Relaxed structures from a DFT study of these cases:
- the reaction Ru(tmm)(CO)3 → Ru(tmm)(CO)2* + CO (Ru(tmm)(CO)3 = tricarbonyl(trimethylenemethane)ruthenium) at a full inhibitor layer of methanesulfonic acid (bound by MeSO3H + OH* → CH3SO3* + H2O; 3.4 per nm²), less one molecule per cell, on amorphous SiO2 with 4.1 OH per nm²
- the reaction O-H* + Ru(tmm)(CO)3 → O-Ru(CO)3(tmm·H)* (Ru(tmm)(CO)3 = tricarbonyl(trimethylenemethane)ruthenium) at a full inhibitor layer of methanesulfonic acid (bound by MeSO3H + OH* → CH3SO3* + H2O; 3.4 per nm²), less one molecule per cell, on amorphous SiO2 with 4.1 OH per nm²
- the reaction [CH3O3S]* + Ru(tmm)(CO)3 → [CH3O3S]Ru(tmm)(CO)2* + CO (Ru(tmm)(CO)3 = tricarbonyl(trimethylenemethane)ruthenium) at a full inhibitor layer of methanesulfonic acid (bound by MeSO3H + OH* → CH3SO3* + H2O; 3.4 per nm²), less one molecule per cell, on amorphous SiO2 with 4.1 OH per nm²
- tricarbonyl(trimethylenemethane)ruthenium adsorbed on a full inhibitor layer of methanesulfonic acid (bound by MeSO3H + OH* → CH3SO3* + H2O; 3.4 per nm²), less one molecule per cell, on amorphous SiO2 with 4.1 OH per nm²
- tricarbonyl(trimethylenemethane)ruthenium adsorbed on a full inhibitor layer of methanesulfonic acid (bound by MeSO3H + OH* → CH3SO3* + H2O; 3.4 per nm²) on amorphous SiO2 with 4.1 OH per nm²
- the reaction [CH3O3S]* + Ru(tmm)(CO)3 → [CH3O3S]Ru(tmm)(CO)2* + CO (Ru(tmm)(CO)3 = tricarbonyl(trimethylenemethane)ruthenium) at a full inhibitor layer of methanesulfonic acid (bound by MeSO3H + OH* → CH3SO3* + H2O; 3.4 per nm²) on amorphous SiO2 with 4.1 OH per nm²
- the reaction Ru(tmm)(CO)3 → Ru(tmm)(CO)2* + CO (Ru(tmm)(CO)3 = tricarbonyl(trimethylenemethane)ruthenium) at a full inhibitor layer of methanesulfonic acid (bound by MeSO3H + OH* → CH3SO3* + H2O; 3.4 per nm²) on amorphous SiO2 with 4.1 OH per nm²

They can include metastable forms and reference structures, such as a clean host or a free molecule. Learned potentials proposed many of the starting structures, and made any amorphous part.

A slab (C12H28O73RuS5Si29), relaxed in r2SCAN+rVV10 with the first 34 atoms held:
148
Lattice="12.0481 0 0 -0.1842 12.0409 0 0 0 30" pbc="T T F"
H 6.495 8.504 6
H 1.397 2.37 6.221
H 5.891 4.253 6.189
H 11.44 11.547 6.235
O 0.269 11.591 6.618
O 0.771 2.226 6.933
O 8.161 3.645 7.092
H 10.633 4.226 7.212
Si 6.606 3.958 7.436
Si 6.571 8.685 7.449
Si 0.771 0.764 7.654
O 7.192 10.182 7.744
H 2.94 4.14 7.884
Si 9.444 3.98 8.027
O 5.941 2.668 8.148
O 7.549 7.546 8.092
O 5.076 8.57 8.086
O 2.237 0.405 8.21
O 6.488 5.182 8.481
O 9.145 0.083 8.704
O 11.695 0.874 8.784
O 9.067 5.368 8.81
O 3.884 10.753 8.875
O 9.703 2.679 8.951
Si 7.654 6.183 8.968
Si 7.948 10.878 9.001
Si 3.326 0.06 9.346
Si 10.2 1.178 9.301
Si 4.285 9.267 9.312
O 8.806 9.659 9.647
O 2.968 8.441 9.835
O 6.863 11.426 10.101
O 5.329 9.28 10.562
O 2.308 11.819 10.685
Si 2.992 4.309 9.335
O 2.967 5.899 9.518
O 4.468 1.168 9.663
Si 5.348 2.526 9.654
O 4.363 3.753 9.985
O 1.78 3.599 10.145
O 7.313 6.446 10.52
Si 2.83 7.044 10.62
O 6.537 2.661 10.756
O 10.33 1.105 10.906
Si 9.231 9.457 11.203
O 1.401 6.825 11.375
O 10.74 9.945 11.426
O 11.74 3.286 11.586
O 4.118 7.057 11.622
Si 1.309 3.332 11.674
O 9.026 7.945 11.713
Si 7.14 11.475 11.712
O 9.049 3.177 11.762
Si 10.461 2.364 11.933
Si 4.978 8.42 11.938
Si 7.596 2.475 11.959
Si 7.678 7.079 11.959
Si 1.988 0.322 12.109
O 7.884 0.892 12.071
O 8.267 10.408 12.069
O 1.994 1.952 12.21
O 0.285 11.892 12.234
O 6.431 7.982 12.483
O 1.752 4.585 12.645
Si 11.464 10.627 12.693
Si 1.195 6.109 12.83
O 5.967 11.187 12.803
O 3.983 9.288 12.879
O 7.952 5.9 13.027
O 0.407 9.46 13.226
O 2.68 11.617 13.242
O 10.74 1.813 13.416
O 7.042 2.878 13.434
O 11.76 5.991 13.51
O 10.396 11.259 13.739
H 5.123 5.116 13.81
O 1.919 7.196 13.821
Si 3.337 10.32 13.945
Si 1.125 8.539 14.344
Si 10.253 0.648 14.426
Si 5.897 11.367 14.429
Si 8.487 5.615 14.522
O 8.68 9.021 14.518
O 9.106 4.128 14.624
Si 7.371 1.968 14.75
O 6.19 0.872 14.801
O 8.742 1.108 14.789
C 4.803 5.103 14.852
H 3.768 5.434 14.943
O 9.639 6.671 14.927
O 2.283 9.528 14.929
O 4.473 10.851 14.932
Si 11.233 6.567 14.95
O 5.603 7.566 15.144
H 4.923 4.126 15.313
O -0.088 7.983 15.259
O 6.929 10.476 15.32
C 2.424 2.137 15.408
H 9.605 3.871 15.422
O 2.165 3.229 15.516
O 7.235 5.775 15.576
S 8.325 9.828 15.636
O 11.25 0.699 15.752
S 5.745 6.278 15.756
O 7.18 2.874 16.108
O 9.207 10.876 16.065
O 11.614 5.542 16.199
O 10.498 2.834 16.634
H 7.181 8.169 16.85
S 11.144 1.607 17.026
C 7.969 8.881 17.064
H 5.208 9.939 17.057
O 5.006 2.638 17.225
O 5.486 6.147 17.156
O 2.381 6.386 17.239
H 3.702 11.968 17.178
C 2.36 7.542 17.26
H 8.905 8.383 17.326
S 6.401 2.404 17.432
Ru 2.431 9.412 17.376
O 0.404 1.677 17.597
C 0.599 9.788 17.587
H 9.083 0.698 17.703
O 9.647 5.233 17.656
S 10.969 5.79 17.652
O 6.853 1.085 17.772
H 7.666 9.572 17.848
C 4.626 9.512 17.86
O 11.571 10.044 17.911
O 11.107 7.179 17.974
C 3.167 11.462 17.973
C 10.082 0.752 18.125
H 0.092 3.835 18.24
H 6.743 4.571 18.232
H 5.001 8.598 18.304
H 10.309 11.804 18.306
H 2.616 0.014 18.504
H 8.145 3.499 18.543
C 7.061 3.581 18.552
C 0.007 4.838 18.646
C 3.775 10.356 18.63
H 0.972 5.334 18.66
H 10.085 1.352 19.036
H 6.643 3.333 19.526
C 2.855 9.602 19.456
H 11.605 4.827 19.638
H 3.211 8.691 19.922
H 2.097 10.142 20.011

A slab (C11H28O72RuS5Si29), relaxed in r2SCAN+rVV10 with the first 34 atoms held:
146
Lattice="12.0481 0 0 -0.1842 12.0409 0 0 0 30" pbc="T T F"
H 6.495 8.504 6
H 1.397 2.37 6.221
H 5.891 4.253 6.189
H 11.44 11.547 6.235
O 0.269 11.591 6.618
O 0.771 2.226 6.933
O 8.161 3.645 7.092
H 10.633 4.226 7.212
Si 6.606 3.958 7.436
Si 6.571 8.685 7.449
Si 0.771 0.764 7.654
O 7.192 10.182 7.744
H 2.94 4.14 7.884
Si 9.444 3.98 8.027
O 5.941 2.668 8.148
O 7.549 7.546 8.092
O 5.076 8.57 8.086
O 2.237 0.405 8.21
O 6.488 5.182 8.481
O 9.145 0.083 8.704
O 11.695 0.874 8.784
O 9.067 5.368 8.81
O 3.884 10.753 8.875
O 9.703 2.679 8.951
Si 7.654 6.183 8.968
Si 7.948 10.878 9.001
Si 3.326 0.06 9.346
Si 10.2 1.178 9.301
Si 4.285 9.267 9.312
O 8.806 9.659 9.647
O 2.968 8.441 9.835
O 6.863 11.426 10.101
O 5.329 9.28 10.562
O 2.308 11.819 10.685
Si 2.996 4.312 9.335
O 2.974 5.902 9.517
O 4.467 1.169 9.663
Si 5.349 2.525 9.655
O 4.367 3.754 9.984
O 1.784 3.608 10.149
O 7.308 6.447 10.52
Si 2.831 7.044 10.621
O 6.533 2.654 10.764
O 10.33 1.107 10.904
Si 9.226 9.452 11.203
O 1.401 6.824 11.374
O 10.736 9.938 11.42
O 11.733 3.3 11.566
O 4.116 7.061 11.627
Si 1.302 3.338 11.674
O 9.023 7.939 11.714
Si 7.139 11.474 11.711
O 9.043 3.177 11.762
Si 10.461 2.373 11.924
Si 4.977 8.423 11.939
Si 7.595 2.468 11.965
Si 7.671 7.077 11.96
Si 1.983 0.327 12.106
O 7.893 0.886 12.07
O 8.259 10.399 12.071
O 1.982 1.954 12.208
O 0.282 11.888 12.22
O 6.429 7.987 12.486
O 1.736 4.586 12.656
Si 11.464 10.624 12.683
Si 1.185 6.114 12.829
O 5.959 11.196 12.796
O 3.976 9.298 12.873
O 7.942 5.897 13.027
O 0.416 9.462 13.211
O 2.672 11.635 13.255
O 10.763 1.82 13.4
O 7.042 2.859 13.445
O 11.745 6.008 13.501
O 10.396 11.258 13.727
O 1.91 7.198 13.823
H 5.094 4.986 13.876
Si 3.334 10.328 13.943
Si 1.12 8.545 14.34
Si 10.281 0.654 14.408
Si 5.91 11.349 14.426
Si 8.483 5.592 14.516
O 8.782 9.047 14.529
O 9.118 4.112 14.596
O 6.231 0.843 14.827
O 8.778 1.118 14.782
Si 7.397 1.955 14.76
C 4.785 5.011 14.921
Si 11.22 6.581 14.944
O 9.624 6.657 14.936
O 2.281 9.533 14.927
O 4.477 10.852 14.928
H 3.754 5.353 15.011
O 5.581 7.484 15.131
O -0.105 8.001 15.248
O 6.935 10.407 15.27
H 9.65 3.855 15.372
H 4.903 4.047 15.413
O 7.23 5.714 15.574
S 8.355 9.833 15.637
O 11.309 0.676 15.71
S 5.741 6.213 15.774
O 7.212 2.854 16.125
O 9.175 10.917 16.097
O 11.626 5.562 16.191
O 10.624 2.859 16.524
H 7.24 8.118 16.796
S 11.295 1.652 16.936
C 7.99 8.859 17.044
H 5.222 9.899 17.026
O 5.513 6.115 17.182
O 2.403 6.353 17.181
C 2.38 7.508 17.229
H 3.728 11.934 17.212
O 5.076 2.529 17.294
H 8.936 8.394 17.331
O 0.588 1.748 17.416
Ru 2.45 9.375 17.376
S 6.483 2.346 17.465
O 9.669 5.184 17.645
S 10.973 5.781 17.642
C 0.62 9.752 17.61
H 9.278 0.761 17.748
O 6.995 1.043 17.783
C 4.654 9.461 17.834
H 7.634 9.528 17.825
O 11.593 10.014 17.931
O 11.069 7.173 17.97
C 3.202 11.412 18.003
C 10.295 0.844 18.125
H 0.181 3.871 18.209
H 6.77 4.521 18.265
H 5.031 8.537 18.252
H 10.535 11.905 18.328
H 8.209 3.494 18.55
C 7.124 3.54 18.576
C 0.035 4.858 18.638
C 3.815 10.291 18.629
H 2.479 11.997 18.556
H 0.975 5.398 18.688
H 10.331 1.479 19.011
C 2.905 9.526 19.454
H 6.731 3.277 19.557
H 11.612 4.8 19.619
H 3.264 8.605 19.899
H 2.158 10.059 20.032

A slab (C12H28O73RuS5Si29), relaxed in r2SCAN+rVV10 with the first 34 atoms held:
148
Lattice="12.0481 0 0 -0.1842 12.0409 0 0 0 30" pbc="T T F"
H 6.495 8.504 6
H 1.397 2.37 6.221
H 5.891 4.253 6.189
H 11.44 11.547 6.236
O 0.269 11.591 6.618
O 0.771 2.226 6.933
O 8.161 3.645 7.092
H 10.633 4.226 7.212
Si 6.606 3.958 7.436
Si 6.571 8.685 7.449
Si 0.771 0.764 7.654
O 7.192 10.182 7.744
H 2.94 4.14 7.884
Si 9.444 3.98 8.027
O 5.941 2.668 8.148
O 7.549 7.546 8.092
O 5.076 8.57 8.086
O 2.237 0.405 8.21
O 6.488 5.182 8.481
O 9.145 0.083 8.704
O 11.695 0.874 8.784
O 9.067 5.368 8.81
O 3.884 10.753 8.875
O 9.703 2.679 8.951
Si 7.654 6.183 8.968
Si 7.948 10.878 9.001
Si 3.326 0.06 9.346
Si 10.2 1.178 9.301
Si 4.285 9.267 9.312
O 8.806 9.659 9.647
O 2.968 8.441 9.835
O 6.863 11.426 10.101
O 5.329 9.28 10.562
O 2.308 11.819 10.685
Si 3.018 4.293 9.334
O 3.024 5.887 9.472
O 4.478 1.161 9.663
Si 5.365 2.512 9.659
O 4.387 3.741 9.996
O 1.811 3.584 10.156
O 7.323 6.441 10.523
Si 2.863 7.023 10.579
O 6.573 2.638 10.752
O 10.328 1.083 10.906
Si 9.206 9.474 11.218
O 1.418 6.784 11.283
O 10.682 10.011 11.512
O 11.75 3.244 11.567
O 4.143 7.035 11.59
Si 1.324 3.292 11.678
O 9.031 7.954 11.72
Si 7.104 11.47 11.712
Si 10.493 2.313 11.944
O 9.069 3.15 11.887
Si 7.669 7.105 11.949
Si 4.973 8.41 11.928
Si 7.591 2.43 11.988
Si 2.007 0.269 12.146
O 7.927 0.861 12.057
O 8.182 10.356 12.093
O 1.982 1.906 12.225
O 0.312 11.808 12.331
O 6.435 8.012 12.465
O 1.721 4.562 12.64
Si 1.183 6.101 12.739
O 5.873 11.291 12.75
Si 11.421 10.608 12.822
O 3.984 9.252 12.877
O 7.914 5.974 13.066
O 2.758 11.577 13.238
O 11.71 6.099 13.322
O 10.784 1.789 13.436
O 6.992 2.82 13.445
O 0.235 9.353 13.369
H 9.286 3.884 13.735
O 1.934 7.152 13.737
O 10.347 11.252 13.889
Si 3.35 10.259 13.98
H 5.204 5.12 14.093
Si 1.147 8.455 14.365
Si 5.893 11.343 14.39
Si 10.213 0.697 14.483
O 9.115 4.237 14.618
Si 8.502 5.736 14.55
O 8.705 1.166 14.753
Si 7.3 1.949 14.802
O 6.163 0.817 14.903
Si 11.283 6.48 14.862
O 9.709 6.759 14.882
O 2.295 9.439 14.904
O 7.155 10.438 14.896
O 4.528 10.738 14.958
C 4.872 5.262 15.121
H 3.857 5.66 15.134
O 5.77 7.697 15.12
O 0.897 11.971 15.333
O 0.079 7.775 15.393
H 4.937 4.348 15.706
O 7.34 5.87 15.69
O 2.803 2.674 15.788
O 11.766 5.175 15.754
O 10.968 0.855 15.943
S 5.882 6.488 15.88
C 3.321 1.723 16.11
O 7.13 2.958 16.067
O 8.393 8.819 16.199
H 10.995 10.084 16.183
S 7.791 10.105 16.332
S 0.202 0.112 16.453
O 8.62 11.221 16.682
H 5.694 9.318 17.026
C 11.491 10.591 17.007
S 11.487 4.962 17.316
O 5.664 6.518 17.288
H 0.329 10.047 17.334
C 6.402 10.052 17.399
O 11.237 3.571 17.506
H 1.763 4.729 17.529
H 5.97 11.049 17.464
O 0.658 0.894 17.573
S 6.674 2.71 17.587
O 5.381 3.307 17.714
O 10.51 5.932 17.715
H 1.217 6.428 17.779
H 10.797 10.741 17.83
O 6.854 1.327 17.901
C 1.016 5.378 17.983
H 7.76 4.724 18.076
H 8.868 3.308 18.156
C 7.879 3.692 18.401
H 6.789 9.75 18.372
O 3.527 10.3 18.387
H 2.643 2.864 18.837
C 2.754 11.073 18.759
H 0.961 5.202 19.056
Ru 1.712 0.251 19.491
H 4.064 1.91 19.498
C 3.001 2.104 19.522
H 7.677 3.6 19.467
H 0.414 2.708 19.968
C 0.345 10.972 20.104
C 0.848 1.977 20.642
O 11.721 10.162 20.578
C 2.263 1.832 20.706
H 3.739 0.377 21.383
C 2.682 0.613 21.369
H 0.251 1.694 21.499
H 2.123 0.28 22.235

A slab (C11H28O72RuS5Si29), relaxed in r2SCAN+rVV10 with the first 34 atoms held:
146
Lattice="12.0481 0 0 -0.1842 12.0409 0 0 0 30" pbc="T T F"
H 6.495 8.504 6
H 1.397 2.37 6.221
H 5.891 4.253 6.189
H 11.44 11.547 6.235
O 0.269 11.591 6.618
O 0.771 2.226 6.933
O 8.161 3.645 7.092
H 10.633 4.226 7.212
Si 6.606 3.958 7.436
Si 6.571 8.685 7.449
Si 0.771 0.764 7.654
O 7.192 10.182 7.744
H 2.94 4.14 7.884
Si 9.444 3.98 8.027
O 5.941 2.668 8.148
O 7.549 7.546 8.092
O 5.076 8.57 8.086
O 2.237 0.405 8.21
O 6.488 5.182 8.481
O 9.145 0.083 8.704
O 11.695 0.874 8.784
O 9.067 5.368 8.81
O 3.884 10.753 8.875
O 9.703 2.679 8.951
Si 7.654 6.183 8.968
Si 7.948 10.878 9.001
Si 3.326 0.06 9.346
Si 10.2 1.178 9.301
Si 4.285 9.267 9.312
O 8.806 9.659 9.647
O 2.968 8.441 9.835
O 6.863 11.426 10.101
O 5.329 9.28 10.562
O 2.308 11.819 10.685
Si 3.009 4.296 9.335
O 3.005 5.89 9.48
O 4.476 1.162 9.663
Si 5.361 2.516 9.659
O 4.38 3.743 9.993
O 1.801 3.589 10.159
O 7.342 6.438 10.53
Si 2.861 7.026 10.589
O 6.564 2.642 10.762
O 10.324 1.082 10.904
Si 9.212 9.481 11.216
O 1.423 6.791 11.313
O 10.687 10.031 11.494
O 11.749 3.234 11.586
O 4.151 7.031 11.585
Si 1.324 3.297 11.684
O 9.049 7.962 11.722
Si 7.106 11.469 11.709
O 9.066 3.148 11.89
Si 4.984 8.403 11.925
Si 10.488 2.305 11.95
Si 7.587 2.428 11.992
Si 7.687 7.108 11.956
Si 2.014 0.281 12.143
O 7.927 0.861 12.055
O 8.189 10.363 12.093
O 2 1.917 12.225
O 0.314 11.839 12.327
O 6.454 8.026 12.452
O 1.72 4.562 12.65
O 5.865 11.297 12.737
Si 1.186 6.101 12.768
Si 11.444 10.613 12.797
O 3.988 9.25 12.866
O 7.948 5.995 13.087
O 2.763 11.585 13.236
O 0.301 9.365 13.286
O 10.761 1.763 13.437
O 11.72 6.089 13.375
O 7.003 2.805 13.461
H 9.254 3.877 13.687
O 1.937 7.151 13.768
O 10.386 11.222 13.897
Si 3.356 10.26 13.961
Si 1.154 8.481 14.341
Si 5.892 11.337 14.377
Si 10.216 0.657 14.483
O 9.158 4.221 14.585
H 5.15 4.626 14.609
Si 8.523 5.715 14.569
O 8.698 1.1 14.762
Si 7.312 1.919 14.808
O 6.16 0.803 14.908
Si 11.313 6.509 14.914
O 2.3 9.458 14.899
O 7.151 10.415 14.851
O 4.53 10.73 14.95
O 9.73 6.713 14.965
O 5.641 7.421 14.958
O 0.047 7.873 15.363
O 0.902 11.991 15.388
C 4.88 5.022 15.588
H 3.861 5.406 15.563
O 7.353 5.795 15.709
O 10.953 0.891 15.942
O 11.893 5.293 15.873
S 5.902 6.414 15.944
O 7.163 2.928 16.076
O 8.191 8.612 16.075
S 7.818 9.976 16.238
H 3.592 1.077 16.302
H 5.009 4.281 16.373
S 0.251 0.305 16.5
O 8.835 10.945 16.52
H 11.209 10.189 16.685
H 5.69 9.486 17.083
H 2.736 10.867 17.095
H 9.693 2.925 17.219
H 1.684 6.935 17.233
C 3.98 1.285 17.293
O 5.814 6.743 17.327
O 0.703 1.312 17.424
H 4.589 2.17 17.412
H 2.246 5.219 17.352
C 6.512 10.127 17.397
C 11.627 10.912 17.382
S 11.963 5.399 17.481
H 6.227 11.175 17.476
S 7.402 2.659 17.646
H 8.882 4.471 17.669
C 1.561 5.975 17.729
O 7.497 1.243 17.834
C 8.97 3.405 17.873
O 11.022 6.407 17.871
H 0.486 10.545 17.861
O 11.853 4.069 17.975
C 3.074 11.15 18.086
H 10.885 11.203 18.122
C 4.166 0.205 18.203
O 6.393 3.417 18.314
H 6.919 9.777 18.346
H 1.691 6.073 18.805
H 3.131 10.352 18.819
Ru 2.42 1.05 18.887
H 9.247 3.245 18.914
C 2.372 2.82 19.516
C 4.41 0.617 19.567
H 5.02 1.495 19.736
O 2.448 3.881 19.958
C 1.462 0.342 20.346
H 4.284 11.892 20.332
O 0.777 11.909 21.268

A slab (C11H26O71RuS4Si29), relaxed in r2SCAN+rVV10 with the first 34 atoms held:
142
Lattice="12.0481 0 0 -0.1842 12.0409 0 0 0 30" pbc="T T F"
H 6.495 8.504 6
H 1.397 2.37 6.221
H 5.891 4.253 6.189
H 11.44 11.547 6.235
O 0.269 11.591 6.618
O 0.771 2.226 6.933
O 8.161 3.645 7.092
H 10.633 4.226 7.212
Si 6.606 3.958 7.436
Si 6.571 8.685 7.449
Si 0.771 0.764 7.654
O 7.192 10.182 7.744
H 2.94 4.14 7.884
Si 9.444 3.98 8.027
O 5.941 2.668 8.148
O 7.549 7.546 8.092
O 5.076 8.57 8.086
O 2.237 0.405 8.21
O 6.488 5.182 8.481
O 9.145 0.083 8.704
O 11.695 0.874 8.784
O 9.067 5.368 8.81
O 3.884 10.753 8.875
O 9.703 2.679 8.951
Si 7.654 6.183 8.968
Si 7.948 10.878 9.001
Si 3.326 0.06 9.346
Si 10.2 1.178 9.301
Si 4.285 9.267 9.312
O 8.806 9.659 9.647
O 2.968 8.441 9.835
O 6.863 11.426 10.101
O 5.329 9.28 10.562
O 2.308 11.819 10.685
Si 3.009 4.298 9.33
O 3.015 5.894 9.461
O 4.468 1.164 9.656
Si 5.355 2.514 9.657
O 4.376 3.744 9.99
O 1.797 3.608 10.158
O 7.334 6.436 10.532
Si 2.857 7.023 10.573
O 6.537 2.622 10.768
O 10.346 1.107 10.905
Si 9.201 9.476 11.215
O 1.414 6.801 11.28
O 10.684 10.016 11.475
O 11.723 3.297 11.558
O 4.14 7.024 11.581
Si 1.293 3.323 11.674
O 9.025 7.959 11.741
Si 7.101 11.476 11.716
O 9.029 3.174 11.769
Si 10.45 2.377 11.919
Si 4.974 8.399 11.914
Si 7.593 2.437 11.976
Si 7.682 7.08 11.966
Si 2.007 0.288 12.14
O 7.937 0.863 12.066
O 8.172 10.348 12.087
O 1.945 1.926 12.213
O 0.329 11.8 12.378
O 6.413 7.951 12.494
O 1.693 4.588 12.649
Si 1.168 6.136 12.74
O 5.867 11.291 12.742
Si 11.404 10.598 12.801
O 3.977 9.244 12.853
O 7.974 5.953 13.087
O 2.775 11.628 13.246
O 11.684 6.151 13.306
O 10.745 1.831 13.406
O 0.189 9.331 13.354
O 7.022 2.817 13.45
O 1.909 7.185 13.748
O 10.302 11.255 13.819
Si 3.368 10.283 13.944
H 5.164 5.714 14.015
Si 10.226 0.701 14.42
Si 1.118 8.495 14.385
Si 5.946 11.305 14.403
Si 8.569 5.624 14.542
O 9.183 4.141 14.573
O 8.719 1.108 14.817
Si 7.317 1.915 14.781
O 2.269 9.51 14.85
O 6.168 0.802 14.879
Si 11.315 6.491 14.864
O 4.561 10.687 14.93
O 9.723 6.68 14.998
O 7.217 10.504 14.979
C 4.873 5.764 15.064
H 7.071 9.557 15.138
H 3.952 6.334 15.18
H 9.61 3.881 15.419
O 0.06 7.791 15.408
O 6.343 7.907 15.359
H 4.776 4.769 15.498
O 11.871 5.155 15.677
O 7.382 5.719 15.69
O 11.119 0.842 15.799
S 6.119 6.621 15.96
O 7.159 2.911 16.081
O -0.058 10.718 16.269
H 0.981 2.825 16.432
H 9.186 10.758 16.547
O 2.847 0.272 16.61
O 10.389 3.699 16.93
S 11.279 11.784 16.909
O 2.769 7.591 17.03
S 11.566 4.526 17.099
C 0.926 3.501 17.283
H 1.806 4.136 17.361
O 5.86 6.544 17.361
C 9.684 11.223 17.399
C 2.896 11.475 17.353
S 6.622 2.504 17.534
O 5.206 2.702 17.545
C 2.964 8.567 17.606
H 9.289 0.025 17.771
H 5.915 11.03 17.757
O 7.163 1.215 17.859
H 5.942 9.188 17.897
O 0.028 0.466 17.976
O 11.528 5.554 18.085
H 0.774 2.921 18.192
H 7.023 4.713 18.21
H 9.854 10.489 18.187
H 8.486 3.668 18.344
C 5.569 10.137 18.262
C 7.412 3.739 18.498
Ru 3.352 10.119 18.631
H 5.039 0.339 19.508
H 7.149 3.514 19.531
C 1.676 10.162 19.553
C 5.173 10.238 19.632
H 4.944 8.093 19.85
C 4.528 11.465 19.987
O 0.677 10.173 20.112
C 4.576 9.058 20.178
H 4.102 11.561 20.978
H 4.153 9.099 21.174

A slab (C11H26O71RuS4Si29), relaxed in r2SCAN+rVV10 with the first 34 atoms held:
142
Lattice="12.0481 0 0 -0.1842 12.0409 0 0 0 30" pbc="T T F"
H 6.495 8.504 6
H 1.397 2.37 6.221
H 5.891 4.253 6.189
H 11.44 11.547 6.235
O 0.269 11.591 6.618
O 0.771 2.226 6.933
O 8.161 3.645 7.092
H 10.633 4.226 7.212
Si 6.606 3.958 7.436
Si 6.571 8.685 7.449
Si 0.771 0.764 7.654
O 7.192 10.182 7.744
H 2.94 4.14 7.884
Si 9.444 3.98 8.027
O 5.941 2.668 8.148
O 7.549 7.546 8.092
O 5.076 8.57 8.086
O 2.237 0.405 8.21
O 6.488 5.182 8.481
O 9.145 0.083 8.704
O 11.695 0.874 8.784
O 9.067 5.368 8.81
O 3.884 10.753 8.875
O 9.703 2.679 8.951
Si 7.654 6.183 8.968
Si 7.948 10.878 9.001
Si 3.326 0.06 9.346
Si 10.2 1.178 9.301
Si 4.285 9.267 9.312
O 8.806 9.659 9.647
O 2.968 8.441 9.835
O 6.863 11.426 10.101
O 5.329 9.28 10.562
O 2.308 11.819 10.685
Si 3.009 4.298 9.33
O 3.013 5.894 9.461
O 4.468 1.164 9.656
Si 5.355 2.514 9.657
O 4.376 3.745 9.99
O 1.797 3.607 10.158
O 7.334 6.436 10.531
Si 2.857 7.023 10.573
O 6.537 2.622 10.768
O 10.346 1.107 10.905
Si 9.201 9.476 11.215
O 1.413 6.801 11.281
O 10.684 10.017 11.477
O 11.723 3.298 11.557
O 4.14 7.024 11.581
Si 1.293 3.322 11.674
O 9.025 7.959 11.741
Si 7.101 11.476 11.716
O 9.028 3.175 11.768
Si 10.449 2.378 11.917
Si 4.974 8.399 11.914
Si 7.593 2.437 11.976
Si 7.682 7.08 11.966
Si 2.008 0.288 12.14
O 7.937 0.864 12.066
O 8.172 10.348 12.088
O 1.945 1.926 12.213
O 0.329 11.8 12.379
O 6.413 7.95 12.495
O 1.693 4.587 12.649
Si 1.168 6.135 12.74
O 5.867 11.291 12.742
Si 11.405 10.598 12.803
O 3.977 9.244 12.853
O 7.975 5.952 13.086
O 2.776 11.628 13.246
O 11.684 6.15 13.307
O 10.745 1.833 13.404
O 0.19 9.332 13.354
O 7.023 2.817 13.451
O 1.908 7.184 13.749
O 10.303 11.256 13.821
Si 3.369 10.283 13.944
H 5.154 5.732 14.023
Si 10.228 0.703 14.42
Si 1.118 8.495 14.386
Si 5.948 11.305 14.403
Si 8.57 5.623 14.541
O 9.186 4.141 14.571
O 8.721 1.109 14.818
Si 7.317 1.915 14.782
O 6.169 0.802 14.88
Si 11.314 6.491 14.864
O 2.271 9.508 14.85
O 4.563 10.686 14.93
O 9.722 6.68 14.999
O 7.22 10.508 14.978
C 4.87 5.783 15.074
H 7.078 9.561 15.138
H 3.954 6.362 15.196
H 9.613 3.879 15.416
O 0.059 7.792 15.408
O 6.361 7.912 15.362
H 4.765 4.789 15.507
O 11.869 5.156 15.681
O 7.381 5.713 15.687
O 11.125 0.85 15.795
S 6.128 6.627 15.964
O 7.157 2.911 16.082
O -0.036 10.737 16.27
H 1.005 2.849 16.473
H 9.211 10.751 16.547
O 2.857 0.284 16.606
O 10.394 3.687 16.926
S 11.293 11.799 16.908
S 11.556 4.535 17.104
O 2.771 7.608 17.052
C 0.929 3.533 17.316
H 1.797 4.185 17.396
O 5.875 6.552 17.366
C 9.701 11.228 17.396
C 2.907 11.489 17.351
S 6.641 2.496 17.54
O 5.223 2.675 17.568
C 2.971 8.587 17.622
H 5.929 11.037 17.739
H 9.297 0.03 17.757
O 7.201 1.212 17.856
H 5.95 9.197 17.898
O 0.035 0.488 17.973
O 11.488 5.57 18.081
H 0.775 2.962 18.23
H 7.025 4.709 18.213
H 9.872 10.504 18.193
H 8.499 3.676 18.338
C 5.582 10.15 18.255
C 7.425 3.738 18.499
Ru 3.368 10.142 18.636
H 5.066 0.365 19.483
H 7.172 3.511 19.533
C 1.699 10.19 19.569
C 5.195 10.266 19.626
H 4.962 8.123 19.866
C 4.557 11.498 19.974
O 0.708 10.208 20.142
C 4.599 9.092 20.187
H 4.136 11.605 20.966
H 4.181 9.144 21.185
